Relaxed surfaces of GaTa3KAg3O12 (P21/m)

Miller indices refer to the conventional cell with roughly a = 7.8 Å, b = 7.8 Å, c = 7.8 Å, beta = 89.9°. A slab's termination, or an adsorbate's site, needn't be the most stable one. Unless it was free, the lattice is the bulk crystal's, which may come from another functional.

A (001) slab (12 Ag, 4 Ga, 4 K, 48 O and 12 Ta atoms, net moment 4.2 μB), relaxed in r2SCAN with the first 32 atoms held:
80
Lattice="7.7467 0 0 0 7.7997 0 0 0 31.1287" pbc="T T F"
O 4.204 5.85 13.116
O 7.402 5.85 13.133
O 5.784 0.383 13.236
O 5.784 3.516 13.236
Ta 3.861 0 13.515
Ta 7.735 0 13.515
Ta 3.861 3.9 13.515
Ta 7.735 3.9 13.515
O 1.939 4.283 13.793
O 1.939 7.416 13.793
O 0.32 1.95 13.896
O 3.519 1.95 13.914
O 4.208 4.213 15.442
O 7.42 4.197 15.423
O 4.208 7.487 15.442
O 7.42 7.502 15.423
Ag 1.834 1.95 15.539
K 5.871 1.95 15.531
Ag 1.786 5.85 15.55
Ag 5.888 5.85 15.589
O 3.544 1.95 17.017
O 0.348 1.95 17.06
O 1.943 4.244 17.107
O 1.943 7.455 17.107
Ta 3.85 0 17.394
Ga 7.723 0 17.394
Ta 3.85 3.9 17.394
Ga 7.723 3.9 17.394
O 5.757 0.344 17.682
O 5.757 3.556 17.682
O 7.351 5.85 17.729
O 4.155 5.85 17.772
Ag 1.938 1.95 7.868
Ag 1.864 5.85 7.859
O 2.95 3.921 8.345
O 2.95 7.779 8.345
O 5.963 4.05 9.047
O 5.963 7.65 9.047
O 0.242 1.95 9.359
O 0.344 5.85 9.531
Ta 4.209 0.004 9.676
O 4.405 1.95 9.749
Ta 4.209 3.896 9.676
Ga 7.63 3.91 9.735
Ga 7.63 7.79 9.735
O 4.127 5.85 10.032
Ag 1.942 1.95 11.128
Ag 6.033 1.95 11.428
Ag 5.943 5.85 11.426
O 0.243 0.207 11.546
O 3.557 0.216 11.547
O 0.243 3.693 11.546
O 3.557 3.684 11.547
K 1.941 5.85 11.541
Ag 1.842 1.95 19.245
Ag 5.838 1.95 19.223
Ag 5.859 5.85 19.215
O 0.338 0.37 19.306
O 3.449 0.377 19.283
O 0.338 3.53 19.306
O 3.449 3.523 19.283
K 1.857 5.85 19.283
O 4.265 5.85 20.657
O 7.345 5.85 20.667
O 5.781 0.433 20.765
O 5.781 3.467 20.765
Ta 3.857 0.039 21.319
Ta 0.031 0.06 21.275
Ta 0.031 3.84 21.275
Ta 3.857 3.861 21.319
O 1.932 4.188 21.488
O 1.932 7.511 21.488
O 0.159 1.95 21.725
O 3.681 1.95 21.691
O 4.43 4.395 23.02
O 7.158 4.413 22.974
O 4.43 7.305 23.02
O 7.158 7.286 22.974
Ag 5.802 5.85 23.091
K 5.82 1.95 23.642

A (001) slab (12 Ag, 4 Ga, 4 K, 48 O and 12 Ta atoms, net moment 5.9 μB), relaxed in r2SCAN with the first 28 atoms held:
80
Lattice="7.7467 0 0 0 7.7997 0 0 0 29.5697" pbc="T T F"
Ga 0 0 12.059
Ta 3.873 0 12.059
Ga 0 3.9 12.059
Ta 3.873 3.9 12.059
O 5.78 0.344 12.346
O 5.78 3.556 12.346
O 4.179 5.85 12.436
O 7.375 5.85 12.393
Ag 1.835 1.95 13.864
Ag 5.937 1.95 13.903
K 1.852 5.85 13.922
Ag 5.889 5.85 13.914
O 0.303 0.297 14.03
O 3.515 0.313 14.011
O 0.303 3.602 14.03
O 3.515 3.587 14.011
O 4.204 5.85 15.539
O 7.402 5.85 15.557
O 5.784 0.383 15.66
O 5.784 3.516 15.66
Ta 3.861 0 15.938
Ta 7.735 0 15.938
Ta 3.861 3.9 15.938
Ta 7.735 3.9 15.938
O 1.939 4.283 16.217
O 1.939 7.416 16.217
O 0.32 1.95 16.32
O 3.519 1.95 16.337
O 0 5.85 7.648
O 5.813 0.068 7.675
O 5.813 3.832 7.675
O 3.909 5.85 7.72
O 0.044 1.95 7.992
O 1.971 3.932 7.992
O 1.971 7.768 7.992
O 3.852 1.95 8.144
Ta 3.942 3.949 8.199
Ta 7.736 3.947 8.155
Ta 3.942 7.751 8.199
Ta 7.736 7.752 8.155
O 7.524 4.129 9.952
O 4.187 4.158 10.013
O 4.187 7.541 10.013
O 7.524 7.57 9.952
Ag 1.81 1.95 10.057
K 5.919 1.95 10.147
Ag 1.784 5.85 10.066
Ag 5.923 5.85 10.431
O 0.293 1.95 11.706
O 3.664 1.95 11.681
O 1.985 4.218 11.748
O 1.985 7.481 11.748
O 4.244 4.261 17.842
O 7.336 4.276 17.831
O 4.244 7.438 17.842
O 7.336 7.423 17.831
Ag 1.866 1.95 17.938
Ag 1.924 5.85 17.879
K 5.837 1.95 17.971
Ag 5.813 5.85 17.968
O 0.313 1.95 19.346
O 1.955 4.263 19.305
O 1.955 7.436 19.305
O 3.613 1.95 19.383
Ga 0.075 4.003 19.75
Ga 0.075 7.696 19.75
Ta 3.811 0.02 19.948
Ta 3.811 3.879 19.948
O 5.742 0.246 20.188
O 5.742 3.654 20.188
O 7.602 5.85 20.243
O 3.974 5.85 20.319
Ag 6.501 1.95 21.31
Ag 5.926 5.85 21.623
O 0.337 0.519 21.664
O 3.181 0.474 21.656
Ag 1.772 1.95 21.687
O 0.337 3.38 21.664
O 3.181 3.426 21.656
K 1.758 5.85 22.106

A (100) slab (12 Ag, 4 Ga, 4 K, 48 O and 12 Ta atoms, net moment 4 μB), relaxed in r2SCAN with the first 32 atoms held:
80
Lattice="7.7595 0 0 0 7.7997 0 0 0 31.1015" pbc="T T F"
O 1.942 4.213 13.153
O 4.268 5.85 13.164
O 7.371 5.85 13.198
O 1.942 7.487 13.153
Ta 3.868 0 13.505
Ta 7.748 0 13.505
Ta 3.868 3.9 13.505
Ta 7.748 3.9 13.505
O 0.365 1.95 13.812
O 3.468 1.95 13.846
O 5.794 0.313 13.857
O 5.794 3.587 13.857
O 0.27 4.244 15.413
O 3.584 4.283 15.427
O 3.584 7.416 15.427
O 0.27 7.455 15.413
Ag 1.837 1.95 15.527
Ag 5.936 1.95 15.538
K 5.878 5.85 15.521
Ag 1.826 5.85 15.575
O 0.312 1.95 17.007
O 3.476 1.95 17.045
O 5.765 0.297 17.069
O 5.765 3.602 17.069
Ta 3.856 0 17.379
Ga 7.736 0 17.379
Ta 3.856 3.9 17.379
Ga 7.736 3.9 17.379
O 1.947 4.197 17.688
O 4.236 5.85 17.712
O 7.4 5.85 17.75
O 1.947 7.502 17.688
Ag 6.033 1.95 7.763
Ag 1.809 1.95 7.89
O 3.878 1.95 9.072
O 5.786 3.913 9.076
O 5.786 7.787 9.076
O 0.028 1.95 9.202
O 2.032 3.908 9.392
O 2.032 7.792 9.392
Ta 3.948 0.007 9.685
Ta 3.948 3.893 9.685
Ga 7.725 3.953 9.689
O 3.945 5.85 9.732
Ga 7.725 7.747 9.689
O 7.754 5.85 9.756
Ag 5.968 1.95 11.318
Ag 1.765 5.85 11.318
Ag 5.933 5.85 11.305
K 1.817 1.95 11.42
O 4.089 0.374 11.503
O 4.089 3.526 11.503
O 7.53 0.274 11.557
O 7.53 3.626 11.557
K 1.843 1.95 19.245
Ag 5.853 1.95 19.227
Ag 1.839 5.85 19.211
Ag 5.864 5.85 19.192
O 4.201 0.416 19.265
O 7.381 0.407 19.287
O 4.201 3.484 19.265
O 7.381 3.492 19.287
O 1.92 4.215 20.696
O 4.345 5.85 20.66
O 7.265 5.85 20.673
O 1.92 7.484 20.696
Ta 3.84 0.033 21.284
Ta 7.664 0.068 21.255
Ta 7.664 3.832 21.255
Ta 3.84 3.867 21.284
O 0.243 1.95 21.533
O 3.582 1.95 21.488
O 5.774 0.174 21.658
O 5.774 3.725 21.658
O 0.434 4.518 22.941
O 0.434 7.182 22.941
O 3.369 4.502 22.986
O 3.369 7.198 22.986
Ag 1.894 5.85 23.061
K 5.79 5.85 23.596

A (010) slab (12 Ag, 4 Ga, 4 K, 48 O and 12 Ta atoms, net moment 6 μB), relaxed in r2SCAN with the first 30 atoms held:
80
Lattice="7.7595 0 0 0.0237 7.7466 0 0 0 29.5929" pbc="T T F"
O 4.176 5.795 13.246
O 5.789 0.309 13.332
O 5.818 3.521 13.317
O 7.489 5.781 13.285
Ga 0 0 13.63
Ta 3.88 0 13.63
Ta 0.012 3.873 13.63
Ta 3.892 3.873 13.63
O 1.965 4.225 13.942
O 1.994 7.437 13.927
O 0.294 1.965 13.974
O 3.607 1.952 14.013
Ag 1.85 1.804 15.58
K 5.902 1.858 15.58
O 4.292 4.214 15.58
O 7.395 4.18 15.58
Ag 1.823 5.906 15.58
Ag 5.923 5.895 15.58
O 4.284 7.413 15.58
O 7.448 7.376 15.58
O 3.607 1.952 17.146
O 0.294 1.965 17.185
O 1.965 4.225 17.217
O 1.994 7.437 17.232
Ga 0 0 17.53
Ta 3.88 0 17.53
Ta 0.012 3.873 17.53
Ta 3.892 3.873 17.53
O 5.789 0.309 17.827
O 5.818 3.521 17.842
K 5.895 1.854 7.488
Ag 1.601 5.974 7.8
Ag 1.83 1.5 7.851
O 7.302 4.389 7.9
Ag 5.923 5.865 7.881
O 4.471 7.276 7.911
O 7.375 7.258 7.944
O 4.47 4.401 7.956
O 3.703 1.951 9.236
O 0.171 1.962 9.286
O 1.964 4.152 9.446
O 2.003 7.507 9.49
Ta 7.757 3.833 9.696
Ta 3.908 3.855 9.666
Ta 3.928 7.699 9.699
Ga 7.708 7.733 9.841
O 5.781 0.393 10.199
O 5.825 3.466 10.195
O 4.195 5.806 10.27
O 7.432 5.77 10.265
O 0.356 0.405 11.709
O 3.498 0.368 11.719
Ag 1.889 1.878 11.695
Ag 5.884 1.87 11.738
O 0.399 3.53 11.709
O 3.501 3.51 11.725
K 1.894 5.876 11.677
Ag 5.902 5.852 11.745
O 4.129 5.786 17.91
O 7.493 5.763 17.865
O 0.245 0.243 19.493
O 3.581 0.252 19.532
Ag 1.803 1.79 19.474
O 3.523 3.561 19.514
O 0.343 3.654 19.531
K 1.878 5.889 19.537
Ag 6.021 1.816 19.672
Ag 6.144 6.184 19.686
Ta 3.855 3.811 21.336
Ga 0.071 0.027 21.418
Ta 3.81 0.042 21.385
Ta 0.06 3.799 21.384
O 5.814 3.811 21.4
O 5.837 7.733 21.39
O 3.934 5.768 21.473
O 7.745 5.757 21.504
O 0.01 1.94 21.809
O 2.001 7.682 21.794
O 3.916 1.927 21.899
O 1.98 3.9 21.854

A (11-1) slab (18 Ag, 6 Ga, 6 K, 72 O and 18 Ta atoms, net moment 8.8 μB), relaxed in r2SCAN with the first 53 atoms held:
120
Lattice="10.9477 0 0 5.4829 9.5385 0 0 0 29.3837" pbc="T T F"
O 5.515 5.085 12.174
O 9.765 7.015 12.221
O 9.336 2.269 12.27
Ag 10.917 0.107 12.47
O 3.216 0.043 12.561
O 1.183 1.988 12.587
O 3.864 2.803 12.571
K 8.32 4.782 12.603
Ag 13.522 4.768 12.624
O 12.559 6.812 12.592
O 13.184 9.533 12.629
O 15.263 7.589 12.67
Ag 10.952 9.484 12.7
O 6.633 2.605 12.975
O 10.973 4.496 13.01
O 7.084 7.275 12.993
Ta 2.732 1.609 13.724
Ta 8.206 1.609 13.724
Ta 5.474 6.378 13.724
Ga 10.948 6.378 13.724
O 10.922 8.26 14.438
O 9.78 0.612 14.474
O 3.864 5.481 14.455
Ag 10.943 3.272 14.749
O 8.711 3.222 14.819
O 6.633 5.167 14.778
Ag 8.374 7.988 14.825
K 13.575 7.973 14.845
O 1.601 0.414 14.878
O 4.282 1.229 14.862
O 2.249 3.175 14.888
O 9.336 5.944 14.857
Ag 5.496 3.11 14.979
O 7.076 0.948 15.179
O 12.131 5.74 15.228
O 5.433 7.671 15.275
Ga 5.465 0.028 15.969
Ta 10.939 0.028 15.969
Ta 8.206 4.798 15.969
Ta 13.68 4.798 15.969
O 10.98 1.924 16.663
O 4.282 3.855 16.71
O 9.336 8.647 16.76
Ag 10.917 6.485 16.959
K 2.837 1.622 17.093
Ag 8.039 1.607 17.114
O 7.076 3.651 17.081
O 7.701 6.373 17.119
O 14.163 6.421 17.051
O 12.131 8.366 17.077
O 14.811 9.181 17.06
O 9.78 4.428 17.16
Ag 5.469 6.323 17.19
K 13.723 8.187 7.576
Ag 5.456 2.98 7.814
O 3.824 5.705 7.817
O 4.664 0.922 8.03
O 9.224 4.029 8.029
O 5.337 8.74 7.96
O 6.644 4.878 8.08
Ag 5.699 6.747 8.12
O 2.157 3.377 8.208
Ag 11.149 3.644 8.324
O 7.248 0.819 8.794
O 11.941 5.664 8.762
Ta 2.878 4.871 9.182
Ta 8.049 4.714 9.312
Ta 5.573 0.218 9.44
Ga 10.843 0.098 9.516
O 10.895 1.949 9.782
K 2.654 1.609 10.041
O 4.358 3.802 9.98
O 9.413 8.694 10.055
O 7.893 6.412 10.177
O 12.039 8.101 10.204
Ag 8.351 1.593 10.407
O 7.172 3.458 10.444
Ag 10.915 6.32 10.443
O 14.19 6.412 10.382
O 14.731 9.181 10.398
O 9.851 4.551 10.508
O 6.672 8.931 10.688
O 12.655 4.083 10.844
O 5.384 1.362 10.909
Ta 8.233 7.995 11.356
Ga 10.998 3.225 11.493
Ta 5.41 3.326 11.535
Ta 13.716 7.859 11.467
O 12.594 4.062 17.452
O 6.648 8.943 17.456
O 5.424 1.452 17.641
Ta 8.129 7.954 18.121
Ga 5.619 3.294 18.186
Ta 10.98 3.354 18.246
Ta 13.699 7.896 18.235
O 9.726 6.937 18.849
O 9.33 2.359 18.924
O 3.219 0.03 19.316
Ag 5.44 0.145 19.286
O 11.934 1.937 19.31
O 5.149 4.816 19.264
O 12.673 6.714 19.459
O 15.196 7.689 19.465
O 13.17 9.458 19.456
Ga 5.589 6.531 19.603
O 11.012 4.569 19.676
Ag 2.824 4.674 19.839
O 7.216 7.234 19.81
O 6.625 2.707 19.88
Ta 8.095 1.641 20.09
Ta 10.849 6.573 20.292
Ta 2.28 1.249 20.451
O 3.325 2.651 20.823
O 10.887 8.374 20.891
O 8.735 1.828 21.807
K 7.9 4.513 21.774
O 9.879 6.073 21.781
Ag 8.606 8.043 21.813
O 1.685 0.334 21.984
Ag 10.63 0.978 22.03
